Relaxed structures: Ti2ZnGe3

The outermost plane of Ti on both faces of a (110) film of Ti2ZnGe3 was replaced by Mn, Zr or Hf. The film has 36 atoms in its cell. They relaxed, at the in-plane lattice that an earlier step gave it.

A (110) film of Ti2ZnGe3, about 8 Å thick (on the ordered crystal's own axes), relaxed in PBEsol:
36
Lattice="5.1626 0 0 0 13.8118 0 0 0 19.4533" pbc="T T F"
Ge 3.747 7.376 6.247
Ge 1.47 2.21 6.399
Ti 1.14 7.101 6.599
Ti 4.011 2.533 6.688
Zn 1.223 11.746 6.841
Ge 3.818 11.63 7.001
Ge 4.864 5.003 7.186
Zn 2.293 4.671 7.327
Ge 2.461 9.248 7.539
Ge 0.134 0.321 7.577
Ti 5.05 9.476 7.795
Ti 2.715 0.011 7.867
Ti 3.681 7.007 9.015
Ge 4.041 2.304 9.144
Ti 1.45 2.479 9.133
Ge 1.112 7.255 9.075
Ge 1.405 11.712 9.465
Zn 3.973 11.673 9.553
Zn 5.07 4.767 9.9
Ge 2.475 4.806 9.988
Ge 5.002 9.21 10.309
Ti 2.43 9.385 10.32
Ti 0.199 0.101 10.438
Ge 2.768 0.349 10.378
Ti 1.166 6.916 11.587
Ti 3.993 2.57 11.658
Ge 1.419 2.342 11.914
Ge 3.746 7.227 11.876
Zn 1.587 11.577 12.126
Ge 4.179 11.909 12.267
Ge 0.063 4.724 12.452
Zn 2.657 4.84 12.613
Ti 5.032 9.439 12.766
Ti 2.741 0.195 12.854
Ge 2.41 9.116 13.054
Ge 0.133 0.47 13.207

A (110) film of Ti2ZnGe3, about 8 Å thick (on the ordered crystal's own axes), relaxed in r2SCAN:
36
Lattice="5.1626 0 0 0 13.8118 0 0 0 19.4533" pbc="T T F"
Ge 3.776 7.52 6.039
Ge 1.581 2.099 6.395
Ti 1.156 7.097 6.518
Ti 4.117 2.582 6.72
Zn 1.279 11.758 6.834
Ge 3.869 11.639 6.939
Ge 4.484 5.202 7.074
Zn 1.931 4.518 7.32
Ge 2.487 9.267 7.445
Ge 0.213 0.311 7.614
Ti 5.084 9.472 7.71
Ti 2.799 13.807 7.907
Ti 3.582 6.999 8.913
Ge 1.022 7.221 9.003
Ge 4.082 2.314 9.196
Ti 1.481 2.394 9.195
Ge 1.483 11.693 9.491
Zn 4.059 11.675 9.518
Zn 4.984 4.769 9.936
Ge 2.397 4.787 9.962
Ge 4.96 9.22 10.257
Ti 2.399 9.3 10.258
Ti 0.298 0.094 10.54
Ge 2.858 0.315 10.45
Ti 1.081 6.901 11.546
Ti 3.959 2.566 11.744
Ge 3.667 7.217 11.839
Ge 1.393 2.361 12.009
Zn 1.949 11.424 12.133
Ge 4.559 12.107 12.379
Ge 0.011 4.733 12.514
Zn 2.602 4.852 12.62
Ti 4.925 9.488 12.733
Ti 2.724 0.191 12.936
Ge 2.3 9.005 13.059
Ge 0.105 0.614 13.414

A (110) film of Ti2ZnGe3, about 8 Å thick (on the ordered crystal's own axes), with Mn for the outermost Ti, spin-polarized, relaxed in PBEsol:
36
Lattice="5.1626 0 0 0 13.8118 0 0 0 19.9692" pbc="T T F"
Ge 1.605 2.382 6.638
Ge 3.856 7.195 6.715
Mn 4.105 2.582 7.04
Mn 1.204 6.974 7.133
Zn 1.264 11.731 7.099
Ge 3.855 11.629 7.272
Ge 0.133 4.72 7.5
Zn 2.708 4.826 7.546
Ge 0.184 0.4 7.65
Ge 2.479 9.165 7.763
Ti 2.754 0.102 7.983
Ti 5.08 9.458 8.083
Ge 4.046 2.308 9.374
Ti 1.454 2.575 9.396
Ti 3.705 7.025 9.474
Ge 1.137 7.282 9.477
Ge 1.258 11.681 9.712
Zn 3.842 11.72 9.792
Zn 0.038 4.814 10.177
Ge 2.622 4.775 10.257
Ti 0.176 0.119 10.495
Ge 2.743 0.376 10.492
Ge 4.997 9.214 10.595
Ti 2.426 9.481 10.573
Ti 3.963 2.552 11.887
Ti 1.127 7.008 11.987
Ge 1.401 2.259 12.206
Ge 3.696 7.306 12.319
Zn 1.172 11.732 12.423
Ge 3.748 11.626 12.469
Ge 0.025 4.723 12.697
Mn 2.676 0.068 12.836
Zn 2.616 4.825 12.87
Mn 4.938 9.488 12.929
Ge 0.024 0.289 13.254
Ge 2.275 9.288 13.331

A (110) film of Ti2ZnGe3, about 8 Å thick (on the ordered crystal's own axes), with Mn for the outermost Ti, spin-polarized, relaxed in r2SCAN (doubtful):
36
Lattice="5.1626 0 0 0 13.8118 0 0 0 19.9692" pbc="T T F"
Ge 1.55 2.206 6.373
Mn 4.067 2.48 6.648
Ge 3.76 7.425 6.716
Mn 1.145 6.956 7.024
Zn 1.197 11.734 7.214
Ge 0.515 4.388 7.332
Ge 3.78 11.601 7.337
Zn 3.116 5.013 7.454
Ge 0.217 0.352 7.559
Ge 2.398 9.245 7.808
Ti 2.787 0.155 7.869
Ti 4.997 9.498 8.221
Ge 4.099 2.312 9.173
Ti 1.515 2.57 9.29
Ge 1.082 7.333 9.525
Ti 3.659 7.093 9.551
Ge 1.113 11.611 9.883
Zn 3.701 11.782 9.903
Ge 2.767 4.706 10.086
Zn 0.18 4.876 10.066
Ti 0.221 0.187 10.419
Ge 2.798 0.427 10.444
Ti 2.365 9.476 10.68
Ge 4.943 9.218 10.796
Ti 4.045 2.592 11.748
Ti 1.093 7.061 12.1
Ge 1.482 2.339 12.161
Ge 3.663 7.258 12.41
Zn 0.764 11.919 12.515
Ge 0.1 4.696 12.632
Ge 3.365 11.294 12.637
Zn 2.683 4.828 12.755
Mn 2.735 0.05 12.945
Ge 0.121 0.519 13.253
Mn 4.976 9.386 13.321
Ge 2.33 9.112 13.596

A (110) film of Ti2ZnGe3, about 8 Å thick (on the ordered crystal's own axes), with Zr for the outermost Ti, relaxed in PBEsol:
36
Lattice="5.1626 0 0 0 13.8118 0 0 0 19.9692" pbc="T T F"
Ge 3.86 7.714 6.295
Ge 1.576 1.88 6.552
Zr 1.268 7.014 6.696
Zr 4.138 2.633 6.813
Zn 1.291 11.746 7.209
Ge 4.084 5.319 7.33
Ge 3.878 11.631 7.288
Zn 1.618 4.313 7.459
Ge 2.503 9.308 7.8
Ge 0.193 0.268 7.923
Ti 5.114 9.502 8.052
Ti 2.795 13.801 8.186
Ti 3.623 7.113 9.209
Ge 1.062 7.213 9.273
Ge 4.054 2.338 9.393
Ti 1.459 2.374 9.402
Ge 1.468 11.706 9.876
Zn 4.043 11.695 9.869
Ge 2.412 4.8 10.093
Zn 5 4.789 10.1
Ge 4.989 9.244 10.576
Ti 2.421 9.28 10.567
Ge 2.818 0.307 10.696
Ti 0.257 0.207 10.76
Ti 1.085 6.895 11.783
Ti 3.928 2.596 11.917
Ge 3.687 7.174 12.046
Ge 1.378 2.403 12.169
Zn 2.263 11.218 12.51
Ge 4.959 12.225 12.639
Ge 0.002 4.725 12.681
Zn 2.589 4.84 12.76
Zr 4.905 9.539 13.156
Zr 2.613 0.108 13.273
Ge 2.304 8.786 13.417
Ge 0.02 0.808 13.674

A (110) film of Ti2ZnGe3, about 8 Å thick (on the ordered crystal's own axes), with Zr for the outermost Ti, relaxed in r2SCAN:
36
Lattice="5.1626 0 0 0 13.8118 0 0 0 19.9692" pbc="T T F"
Ge 3.806 7.724 6.195
Ge 1.62 1.89 6.503
Zr 1.214 7.009 6.676
Zr 4.187 2.644 6.796
Ge 4.009 5.364 7.188
Ge 3.871 11.621 7.154
Zn 1.284 11.74 7.19
Zn 1.668 4.297 7.449
Ge 2.478 9.31 7.756
Ge 0.24 0.276 7.885
Ti 5.086 9.5 8.017
Ti 2.834 13.792 8.154
Ti 3.563 7.089 9.158
Ge 1.001 7.198 9.278
Ti 1.49 2.352 9.397
Ge 4.091 2.353 9.403
Zn 4.083 11.713 9.724
Ge 1.494 11.696 9.893
Ge 2.386 4.79 10.076
Zn 4.96 4.807 10.245
Ti 2.39 9.258 10.572
Ge 4.952 9.259 10.566
Ge 2.879 0.292 10.691
Ti 0.317 0.183 10.811
Ti 1.046 6.887 11.816
Ti 3.957 2.594 11.952
Ge 3.64 7.181 12.084
Ge 1.402 2.404 12.213
Zn 2.212 11.203 12.52
Ge 0.009 4.715 12.815
Zn 2.596 4.834 12.779
Ge 5.034 12.27 12.781
Zr 4.856 9.55 13.173
Zr 2.666 0.103 13.294
Ge 2.26 8.796 13.467
Ge 0.074 0.818 13.774

A (110) film of Ti2ZnGe3, about 8 Å thick (on the ordered crystal's own axes), with Hf for the outermost Ti, relaxed in PBEsol:
36
Lattice="5.1626 0 0 0 13.8118 0 0 0 19.9692" pbc="T T F"
Ge 3.873 7.671 6.255
Ge 1.573 1.935 6.556
Hf 1.283 7.033 6.716
Hf 4.136 2.622 6.889
Zn 1.306 11.752 7.18
Ge 4.168 5.308 7.314
Ge 3.896 11.638 7.288
Zn 1.654 4.354 7.48
Ge 2.524 9.313 7.769
Ge 0.206 0.267 7.917
Ti 5.13 9.491 8.009
Ti 2.799 13.802 8.188
Ti 3.609 7.091 9.2
Ge 1.051 7.204 9.272
Ge 4.057 2.324 9.443
Ti 1.462 2.378 9.423
Ge 1.484 11.7 9.841
Zn 4.059 11.686 9.871
Ge 2.396 4.794 10.128
Zn 4.983 4.78 10.099
Ge 4.986 9.23 10.526
Ti 2.418 9.284 10.546
Ge 2.829 0.298 10.697
Ti 0.271 0.185 10.77
Ti 1.081 6.896 11.781
Ti 3.913 2.585 11.961
Ge 3.674 7.173 12.052
Ge 1.356 2.407 12.2
Zn 2.226 11.26 12.489
Ge 5.147 4.732 12.681
Ge 4.875 12.214 12.656
Zn 2.574 4.846 12.789
Hf 4.907 9.528 13.08
Hf 2.597 0.127 13.253
Ge 2.308 8.841 13.413
Ge 0.008 0.765 13.714

A (110) film of Ti2ZnGe3, about 8 Å thick (on the ordered crystal's own axes), with Hf for the outermost Ti, relaxed in r2SCAN:
36
Lattice="5.1626 0 0 0 13.8118 0 0 0 19.9692" pbc="T T F"
Ge 3.838 7.67 6.154
Ge 1.604 1.957 6.52
Hf 1.246 7.04 6.69
Hf 4.17 2.629 6.883
Zn 1.302 11.752 7.142
Ge 4.13 5.335 7.193
Ge 3.892 11.632 7.158
Zn 1.689 4.362 7.495
Ge 2.513 9.313 7.72
Ge 0.245 0.274 7.882
Ti 5.114 9.492 7.972
Ti 2.829 13.789 8.167
Ti 3.554 7.058 9.144
Ge 0.995 7.191 9.266
Ti 1.485 2.354 9.424
Ge 4.085 2.335 9.458
Zn 4.104 11.698 9.732
Ge 1.516 11.687 9.831
Ge 2.364 4.781 10.138
Zn 4.939 4.792 10.237
Ge 4.958 9.241 10.511
Ti 2.396 9.26 10.545
Ge 2.885 0.285 10.703
Ti 0.327 0.152 10.825
Ti 1.051 6.883 11.802
Ti 3.929 2.586 11.997
Ge 3.635 7.18 12.087
Ge 1.367 2.408 12.25
Zn 2.191 11.268 12.474
Ge 5.151 4.726 12.811
Zn 2.579 4.846 12.827
Ge 4.913 12.241 12.776
Hf 4.873 9.535 13.086
Hf 2.634 0.134 13.279
Ge 2.277 8.863 13.449
Ge 0.043 0.764 13.815
